Relaxed structures from a DFT study of randomly placed Si atoms on Ru sites in Ru (P63/mmc); 12.0 per 100 lattice sites

They can include metastable forms, forms that only their symmetry keeps from distorting, and reference structures, such as a clean host or a free molecule. Many lattices were held, and may come from another functional. Learned potentials proposed many of the starting structures, and made any amorphous part.

A periodic cell (169 Ru and 23 Si atoms), relaxed in PBEsol with the lattice free:
192
Lattice="5.3522 -9.2704 -8.5044 10.669 0.0139 8.4661 -5.3744 -9.281 8.5019" pbc="T T T"
Si 6.653 -8.534 -5.419
Ru 5.317 -10.83 -5.321
Ru 4.013 -8.514 -5.315
Ru 2.656 -12.352 -3.178
Ru 5.359 -12.356 -3.209
Ru 4.008 -10.04 -3.185
Ru 6.734 -9.986 -3.248
Ru 9.383 -10.05 -3.188
Si 8.095 -7.787 -3.21
Ru 2.688 -7.713 -3.188
Ru 5.461 -7.738 -3.204
Ru 4.02 -5.416 -3.164
Ru 2.643 -15.426 -1.055
Ru 3.989 -13.124 -1.068
Ru 6.666 -13.13 -1.084
Si 10.617 -10.876 -1.087
Ru 2.669 -10.825 -1.072
Ru 5.3 -10.83 -1.101
Ru 7.946 -10.809 -1.11
Ru 9.371 -8.556 -1.076
Ru 1.336 -8.47 -1.057
Ru 3.967 -8.504 -1.1
Ru 8.02 -6.281 -1.127
Ru 2.675 -6.202 -1.054
Ru 5.34 -6.187 -1.073
Si 1.335 -3.872 -1.068
Ru 4.02 -3.892 -1.065
Ru 1.297 -13.088 -1.02
Si 6.617 -8.519 -0.994
Si 12.051 -8.469 -0.929
Ru -0.024 -17.006 1.045
Ru 2.651 -16.998 1.039
Si 10.794 -12.496 1.036
Si 7.878 -12.352 1.044
Si 3.984 -10.093 0.996
Ru 14.652 -10.029 1.007
Ru 6.671 -5.434 1.037
Ru 9.343 -5.424 1.01
Ru 5.369 -3.094 1.034
Ru 1.329 -0.789 1.029
Ru 1.315 -14.697 1.074
Ru 3.983 -14.694 1.097
Ru 6.639 -14.687 1.065
Si -0.036 -12.433 1.123
Ru 2.683 -12.37 1.064
Ru 5.282 -12.373 1.052
Ru 9.357 -10.197 1.062
Ru 1.294 -10.09 1.054
Ru 6.624 -10.052 1.06
Ru 11.955 -10.111 1.079
Ru 2.672 -7.796 1.085
Ru 8.002 -7.782 1.052
Ru 10.669 -7.751 1.062
Ru -0.012 -7.734 1.059
Ru 5.315 -7.737 1.08
Ru 13.35 -7.714 1.054
Ru 1.348 -5.423 1.075
Ru 4.016 -5.43 1.054
Ru -0.001 -3.107 1.068
Ru 2.667 -3.095 1.074
Ru 9.347 -12.968 2.997
Ru 12.029 -13.119 3.149
Ru 13.37 -10.816 3.145
Ru 9.31 -8.48 3.147
Ru 8.008 -6.191 3.147
Ru 10.651 -6.171 3.135
Ru 9.351 -3.867 3.135
Si 6.736 -3.81 3.142
Ru 5.351 -1.516 3.146
Ru 4.016 -17.794 3.192
Ru 2.657 -15.512 3.244
Ru 5.315 -15.481 3.203
Ru -0.021 -15.444 3.191
Ru 8.026 -15.357 3.192
Ru -1.344 -13.172 3.207
Ru 1.328 -13.122 3.208
Ru 3.988 -13.133 3.183
Ru 6.656 -13.099 3.159
Ru -0.031 -10.837 3.206
Ru 2.681 -10.764 3.202
Ru 5.262 -10.759 3.167
Ru 7.894 -10.784 3.206
Ru -1.352 -8.496 3.182
Ru 1.275 -8.521 3.187
Si 3.945 -8.489 3.179
Ru 6.639 -8.497 3.15
Ru 12.017 -8.475 3.164
Ru 0.001 -6.186 3.196
Ru 2.678 -6.185 3.206
Si 5.331 -6.195 3.162
Ru 13.347 -6.178 3.162
Ru 1.363 -3.878 3.162
Ru -1.334 -3.847 3.196
Ru 4.016 -3.845 3.184
Ru 2.693 -1.575 3.178
Si 10.656 -10.735 3.262
Si 8.054 -16.892 5.193
Si 9.342 -14.509 5.236
Ru 6.625 -5.412 5.211
Si 6.695 -0.819 5.183
Ru 1.303 -14.654 5.319
Si 3.989 -14.661 5.299
Ru 6.626 -14.63 5.301
Ru 11.993 -14.637 5.289
Ru -2.706 -12.375 5.299
Ru 0.007 -12.385 5.3
Ru 2.694 -12.385 5.324
Si 5.424 -12.357 5.278
Ru 8.019 -12.333 5.269
Ru 10.68 -12.34 5.268
Ru 6.606 -10.052 5.301
Ru -1.36 -10.047 5.317
Ru 1.293 -10.043 5.326
Ru 9.285 -10.015 5.274
Ru 12.008 -10.023 5.266
Ru 2.643 -7.753 5.32
Ru -2.72 -7.723 5.304
Ru -0.042 -7.735 5.302
Ru 5.289 -7.74 5.263
Ru 7.979 -7.729 5.276
Ru 10.67 -7.71 5.28
Ru -1.367 -5.404 5.317
Ru 1.313 -5.425 5.306
Ru 4.011 -5.369 5.327
Ru 9.329 -5.383 5.262
Ru 12.002 -5.384 5.259
Ru 2.671 -3.087 5.336
Ru 5.332 -3.076 5.294
Ru 7.998 -3.122 5.283
Ru 10.667 -3.055 5.253
Ru 5.636 -17.171 5.425
Si 3.953 -9.991 5.392
Si 10.646 -10.738 7.295
Si 5.313 -6.195 7.346
Ru 7.831 -1.476 7.348
Ru 9.283 -17.758 7.377
Ru 5.304 -15.443 7.398
Ru 7.989 -15.424 7.405
Ru 10.619 -15.428 7.389
Ru 3.999 -13.174 7.42
Ru 1.296 -13.147 7.447
Ru 6.651 -13.129 7.444
Ru 9.321 -13.097 7.442
Ru -2.729 -10.818 7.407
Ru -0.048 -10.833 7.436
Ru 2.663 -10.815 7.42
Ru 5.322 -10.823 7.44
Ru 7.963 -10.799 7.424
Ru -1.39 -8.514 7.446
Ru 1.321 -8.485 7.425
Ru 6.649 -8.48 7.394
Ru 9.331 -8.451 7.41
Ru 2.627 -6.179 7.409
Ru 7.984 -6.183 7.393
Ru 10.631 -6.158 7.404
Ru 6.673 -3.88 7.38
Ru 9.317 -3.844 7.404
Ru 10.635 -1.521 7.396
Ru -4.063 -8.502 7.46
Ru 3.955 -8.47 7.458
Ru -0.03 -6.184 7.457
Ru 3.993 -3.745 7.496
Ru 6.639 -14.697 9.534
Ru 9.308 -14.7 9.532
Ru 2.64 -12.379 9.522
Ru 5.313 -12.355 9.523
Ru 7.975 -12.342 9.548
Ru 1.308 -10.059 9.525
Ru 3.967 -10.055 9.518
Ru 9.347 -10.065 9.519
Ru -0.025 -7.71 9.546
Ru 7.974 -7.727 9.524
Ru 6.658 -5.453 9.534
Ru 3.989 -5.401 9.523
Ru 9.324 -5.393 9.528
Ru 8.021 -3.061 9.513
Ru -1.382 -10.049 9.56
Ru 6.644 -10.028 9.55
Si 2.65 -7.667 9.573
Ru 5.325 -7.68 9.558
Ru 2.645 -10.783 11.624
Ru 5.297 -10.803 11.649
Ru 7.98 -10.797 11.64
Ru 1.329 -8.476 11.592
Ru 3.94 -8.496 11.618
Ru 5.3 -6.128 11.647
Ru 6.623 -13.128 11.659
Ru 6.639 -8.482 11.66
Ru 7.976 -6.153 11.659
Ru 3.925 -10.032 13.776
Ru 6.599 -10.014 13.778
Ru 5.296 -7.707 13.773

A periodic cell (169 Ru and 23 Si atoms), relaxed in PBEsol with the lattice free:
192
Lattice="-8.0305 9.2712 -4.2343 -2.6941 4.6343 12.7332 10.7066 9.2646 -0.0133" pbc="T T T"
Ru -6.686 8.494 -3.159
Ru -5.362 10.825 -3.209
Si -2.649 10.841 -3.159
Ru -4.004 13.119 -3.204
Ru -1.314 13.135 -3.195
Ru 2.687 15.44 -3.203
Ru -0.021 15.469 -3.188
Ru 1.341 17.758 -3.192
Ru 1.34 5.418 -1.09
Ru -2.665 7.736 -1.093
Ru -0.003 7.72 -1.063
Ru 2.672 7.728 -1.054
Ru -6.697 10.048 -1.14
Ru 1.33 10.05 -1.059
Ru -3.972 10.065 -1.133
Ru -1.321 10.055 -1.073
Ru 4.016 10.052 -1.067
Ru 6.706 10.065 -1.051
Ru 8.023 12.339 -1.054
Ru -5.328 12.37 -1.083
Ru -0.011 12.408 -1.05
Ru 2.68 12.366 -1.052
Ru 1.379 14.687 -1.053
Ru 4.012 14.689 -1.055
Si -1.337 14.759 -1.114
Ru -0.005 17.016 -1.071
Ru 2.668 16.974 -1.087
Ru -3.985 5.413 -1.049
Ru -1.34 5.4 -1.019
Ru -5.315 7.735 -1.047
Ru 5.368 12.328 -1.048
Ru -2.658 12.402 -1.024
Si -6.756 8.5 0.872
Si -5.453 10.9 0.868
Ru 0.034 1.568 1.034
Ru -1.317 3.846 1.026
Ru 1.331 3.874 1.033
Ru -0.002 6.124 1.037
Ru 5.364 6.202 1.034
Ru 6.677 8.525 1.046
Ru -3.918 8.628 1.036
Si -2.645 10.801 0.979
Ru 0.01 10.806 1.043
Si 5.426 15.307 1.001
Ru -2.667 15.418 1.046
Ru 2.675 6.187 1.054
Ru -2.639 6.275 1.142
Si -1.289 8.393 1.102
Ru 1.307 8.49 1.075
Ru 3.981 8.477 1.064
Ru -7.898 10.735 1.141
Ru 2.632 10.823 1.075
Si 5.252 10.803 1.076
Si 8.139 10.789 1.08
Ru -6.67 13.107 1.091
Ru -3.993 13.054 1.137
Ru 1.363 13.145 1.065
Ru 3.991 13.107 1.066
Ru 6.704 13.056 1.063
Si -1.281 13.193 1.098
Ru 0.007 15.423 1.057
Ru 2.717 15.493 1.122
Ru -1.334 17.741 1.063
Ru 1.317 17.738 1.09
Ru -5.629 7.766 2.883
Ru -4.273 10.348 2.918
Si -1.404 5.272 3.133
Ru 1.375 5.376 3.146
Ru -1.396 9.989 3.058
Ru 0.043 3.062 3.203
Ru -4.037 5.442 3.158
Ru 3.972 5.374 3.179
Ru 2.636 7.702 3.195
Ru 5.341 7.75 3.164
Ru 1.28 10.013 3.177
Ru 4.012 10.012 3.213
Ru 9.387 10.031 3.22
Si -6.736 10.065 3.242
Ru 6.69 10.052 3.154
Ru -0.025 12.348 3.186
Ru 2.665 12.332 3.216
Ru 8.003 12.331 3.183
Ru -8.026 12.36 3.203
Ru -2.61 12.371 3.193
Ru 5.355 12.367 3.195
Ru 4.035 14.602 3.22
Ru -4.005 14.708 3.197
Ru -1.339 14.673 3.229
Ru 1.311 14.652 3.199
Ru -2.677 17.004 3.189
Ru -0.041 16.96 3.217
Ru 1.33 19.285 3.184
Si -5.369 12.571 3.283
Si 2.535 16.874 3.273
Ru -0.287 7.48 3.382
Ru -3.023 8.048 3.465
Ru -2.582 6.199 5.227
Ru -2.761 10.732 5.194
Ru 5.388 15.464 5.239
Ru -1.279 3.844 5.312
Ru 2.71 6.162 5.319
Ru 1.312 8.466 5.315
Ru 4.005 8.475 5.302
Ru -5.403 10.844 5.308
Ru -0.015 10.789 5.284
Ru 2.667 10.786 5.287
Ru 5.374 10.817 5.285
Si 8.064 10.826 5.278
Ru -4.006 13.124 5.337
Ru -1.351 13.094 5.294
Ru 1.337 13.096 5.314
Ru 4.002 13.12 5.308
Ru -9.379 13.177 5.307
Ru 6.705 13.154 5.299
Ru -5.362 15.445 5.35
Ru -0.01 15.429 5.334
Ru -2.689 15.453 5.328
Ru -4.01 17.784 5.316
Ru -1.366 17.754 5.328
Ru 1.311 17.762 5.342
Ru 3.941 17.77 5.257
Ru -0.004 20.08 5.281
Si 0.115 6.074 5.383
Si -4.274 8.537 5.406
Si -1.292 8.558 5.354
Ru -8.05 10.812 5.353
Ru -6.708 13.13 5.353
Ru 2.682 15.425 5.352
Ru -1.317 5.407 7.441
Ru -2.678 7.727 7.382
Ru 2.673 7.731 7.419
Ru -6.714 10.041 7.419
Ru -4.033 10.034 7.438
Ru -1.373 10.035 7.392
Ru 1.319 10.033 7.406
Ru 4.038 10.05 7.425
Ru 6.708 10.041 7.431
Ru -5.361 12.343 7.42
Ru -2.663 12.326 7.41
Ru -0.016 12.332 7.411
Si 2.679 12.346 7.413
Ru 8.044 12.336 7.425
Ru -8.044 12.359 7.442
Ru 5.373 12.354 7.404
Ru -4.04 14.686 7.437
Ru -1.353 14.656 7.439
Ru 1.345 14.686 7.442
Ru 4.018 14.676 7.424
Ru 6.711 14.689 7.364
Ru -5.366 16.994 7.424
Ru -2.681 16.995 7.441
Ru -0.016 16.975 7.443
Ru 2.67 16.979 7.409
Ru -1.344 19.324 7.424
Ru 1.319 19.313 7.444
Ru -0.019 21.617 7.431
Ru 1.351 5.446 7.459
Ru -5.394 7.695 7.456
Ru 0.023 7.742 7.473
Ru -6.693 14.673 7.458
Ru -2.707 6.172 9.51
Si -4.025 8.492 9.507
Ru -1.366 8.535 9.522
Si 1.313 8.501 9.544
Ru -2.687 10.821 9.541
Ru -0.023 10.826 9.541
Ru 5.337 10.83 9.539
Ru -6.679 13.101 9.528
Ru -1.355 13.1 9.54
Ru 6.691 13.138 9.52
Ru 1.333 17.754 9.546
Ru -0.01 6.166 9.551
Ru -8.028 10.81 9.581
Ru -5.372 10.794 9.554
Ru 2.681 10.819 9.551
Ru -4.024 13.107 9.559
Ru 1.328 13.105 9.557
Ru 3.998 13.107 9.567
Si 2.675 15.44 9.572
Ru 5.358 15.435 9.554
Ru -2.665 15.463 9.563
Ru -0.044 15.456 9.555
Ru -1.349 17.765 9.565
Ru 4.01 17.756 9.557
Ru -2.692 7.755 11.633
Ru -0.011 7.754 11.65
Ru 6.695 14.661 11.648
Si -1.365 5.405 11.658
Ru 1.307 10.026 11.679
Ru 4.008 10.041 11.689
Ru 2.655 12.357 11.651
Ru 5.346 12.363 11.655

A periodic cell (169 Ru and 23 Si atoms), relaxed in PBEsol with the lattice free:
192
Lattice="1.318 -2.343 12.7415 -12.0064 -6.9524 0.0296 6.6863 -11.5973 -4.2357" pbc="T T T"
Ru -5.334 -16.956 -3.179
Ru -1.317 -14.715 -3.151
Ru -3.981 -14.648 -3.198
Ru 5.322 -12.346 -3.172
Ru 3.957 -10.011 -3.212
Ru -2.658 -17.008 -3.148
Ru 1.358 -14.711 -3.133
Si 0.058 -12.5 -3.121
Ru 2.666 -12.283 -3.088
Si -5.259 -15.372 -1.075
Ru -3.972 -13.098 -1.076
Ru -5.324 -10.821 -1.055
Ru -0.005 -10.836 -1.08
Si 2.533 -10.775 -1.071
Si 5.413 -10.826 -1.149
Ru -3.991 -8.477 -1.057
Ru 3.971 -8.527 -1.099
Ru 2.689 -6.215 -1.053
Ru 1.348 -3.864 -1.066
Ru -4.005 -17.766 -1.039
Ru -2.635 -15.47 -1.032
Ru 0.016 -15.449 -1.025
Ru 1.342 -13.176 -0.971
Ru -6.652 -13.143 -1.049
Ru -1.325 -13.134 -1.036
Ru 4.07 -13.061 -0.962
Ru -7.977 -10.825 -1.009
Ru -2.677 -10.819 -0.989
Ru -6.66 -8.503 -1.021
Ru -1.33 -8.483 -1.01
Ru 1.329 -8.454 -1.05
Ru -2.661 -6.175 -1.001
Ru 0.009 -6.138 -1.004
Ru 4.027 -10.142 0.944
Ru -5.334 -17.032 1.076
Ru -2.676 -17.027 1.106
Ru -6.656 -14.769 1.07
Ru -4.004 -14.732 1.103
Ru -1.317 -14.681 1.101
Ru 1.393 -14.713 1.092
Si -5.375 -12.45 1.063
Ru -7.998 -12.365 1.072
Ru -2.669 -12.393 1.099
Ru -0.005 -12.364 1.057
Si 5.323 -12.356 1.147
Ru -6.609 -10.065 1.094
Ru 1.325 -10.06 1.065
Ru -9.306 -10.036 1.085
Ru -1.309 -10.036 1.082
Si -3.959 -9.935 1.095
Ru 2.68 -7.773 1.061
Ru -10.679 -7.704 1.087
Ru -7.981 -7.744 1.075
Ru -5.332 -7.704 1.114
Ru -2.626 -7.699 1.102
Ru 0.015 -7.714 1.061
Ru -6.656 -5.414 1.088
Ru -4 -5.381 1.063
Ru -1.332 -5.394 1.088
Ru 1.371 -5.409 1.07
Ru 0.016 -3.079 1.07
Ru -2.686 -3.011 1.142
Ru 2.622 -12.392 1.156
Ru 6.558 -13.269 3.11
Ru 4.003 -8.57 3.146
Si -2.685 -6.1 3.142
Ru 1.359 -3.864 3.149
Ru -4.014 -17.837 3.185
Ru -1.347 -17.778 3.209
Ru -5.347 -15.49 3.181
Ru -2.65 -15.495 3.208
Ru 0.043 -15.433 3.214
Ru -6.658 -13.168 3.201
Ru -4.004 -13.15 3.188
Ru -1.331 -13.156 3.224
Si 1.256 -13.11 3.184
Ru 5.334 -10.866 3.209
Ru -7.982 -10.829 3.193
Ru -5.296 -10.815 3.221
Ru -2.67 -10.805 3.176
Ru 0.016 -10.769 3.207
Ru 2.672 -10.846 3.211
Ru -9.336 -8.48 3.217
Ru -6.643 -8.51 3.212
Si 1.363 -8.52 3.181
Ru -8.002 -6.189 3.209
Ru -5.336 -6.171 3.236
Ru 0.036 -6.192 3.185
Ru 2.659 -6.191 3.167
Ru -3.954 -3.825 3.231
Ru -1.31 -3.817 3.216
Ru 0.025 -1.545 3.152
Ru 2.67 -15.472 3.253
Ru 3.917 -13.134 3.277
Ru -1.313 -8.506 3.257
Ru -3.948 -8.434 3.254
Si 0.101 -3.179 5.236
Ru -4.039 -19.416 5.316
Si -2.703 -17.06 5.308
Ru 0.021 -17.053 5.325
Ru -5.342 -17.022 5.322
Ru -6.672 -14.715 5.285
Ru -4.009 -14.712 5.33
Ru -1.311 -14.697 5.34
Ru 2.548 -12.53 5.343
Ru -8.002 -12.381 5.293
Ru -5.327 -12.384 5.279
Ru -2.678 -12.388 5.314
Ru 5.326 -12.411 5.298
Ru -0.038 -12.346 5.329
Ru -9.299 -10.051 5.328
Ru -6.67 -10.069 5.336
Ru -3.976 -10.069 5.324
Ru -1.308 -10.106 5.348
Ru 4.023 -10.071 5.28
Ru -10.688 -7.763 5.309
Ru 0.039 -7.76 5.317
Ru 2.65 -7.751 5.32
Ru -8 -7.739 5.326
Ru -1.359 -5.519 5.265
Ru -6.671 -5.408 5.335
Ru 1.336 -5.439 5.306
Si 1.337 -14.779 5.414
Ru 4.036 -14.804 5.368
Ru 1.362 -10.102 5.369
Ru -5.335 -7.719 5.351
Si -2.658 -7.748 5.415
Ru -3.984 -5.408 5.36
Ru -2.57 -3.093 5.402
Si 2.758 -10.881 7.33
Ru 0.055 -15.568 7.446
Ru -5.343 -15.464 7.438
Ru -2.678 -15.485 7.441
Ru -4.033 -13.179 7.447
Si -1.466 -13.169 7.405
Ru 6.623 -13.158 7.445
Si -6.657 -13.111 7.387
Ru 5.326 -10.855 7.408
Ru -2.638 -10.83 7.446
Ru -9.354 -8.542 7.444
Ru -6.679 -8.525 7.45
Ru 1.347 -8.521 7.43
Ru 0.019 -6.207 7.415
Ru 2.651 -6.204 7.435
Si -1.375 -3.948 7.431
Ru 1.316 -3.898 7.432
Ru -4.022 -17.773 7.46
Ru -1.35 -17.811 7.453
Ru 2.664 -15.494 7.507
Ru 3.967 -13.165 7.461
Ru -8.015 -10.824 7.456
Ru -5.328 -10.816 7.462
Ru -3.993 -8.538 7.473
Ru -1.337 -8.517 7.467
Ru 4.04 -8.42 7.451
Ru -5.333 -6.201 7.455
Ru -2.658 -6.156 7.501
Ru 1.114 -13.258 7.575
Ru 0.086 -10.854 7.558
Ru -1.27 -14.624 9.521
Ru 2.526 -12.257 9.462
Ru 3.954 -10.054 9.518
Ru -5.361 -17.045 9.566
Si -6.65 -14.749 9.649
Ru -3.969 -14.69 9.574
Ru -8.002 -12.419 9.579
Ru -5.347 -12.417 9.58
Ru -2.67 -12.368 9.591
Ru -9.351 -10.08 9.59
Ru -6.688 -10.067 9.588
Ru -4.002 -10.077 9.587
Ru -1.348 -10.05 9.589
Ru -8.035 -7.759 9.572
Ru -5.356 -7.753 9.586
Ru -2.672 -7.768 9.574
Ru -0.011 -7.738 9.584
Ru 2.676 -7.723 9.567
Si -1.316 -5.572 9.594
Ru -4.072 -5.437 9.591
Ru 1.333 -5.429 9.562
Ru -0.09 -3.176 9.562
Si -0.104 -12.322 9.691
Si 1.274 -9.914 9.654
Ru -8.03 -10.84 11.72
Ru -9.369 -8.528 11.68
Ru -6.692 -8.533 11.702
Ru -4.004 -8.514 11.709
Ru -5.369 -6.212 11.695
Ru -0.013 -6.162 11.742
Ru -2.655 -6.149 11.689
Ru 1.332 -3.893 11.673
Si -1.366 -3.812 11.785
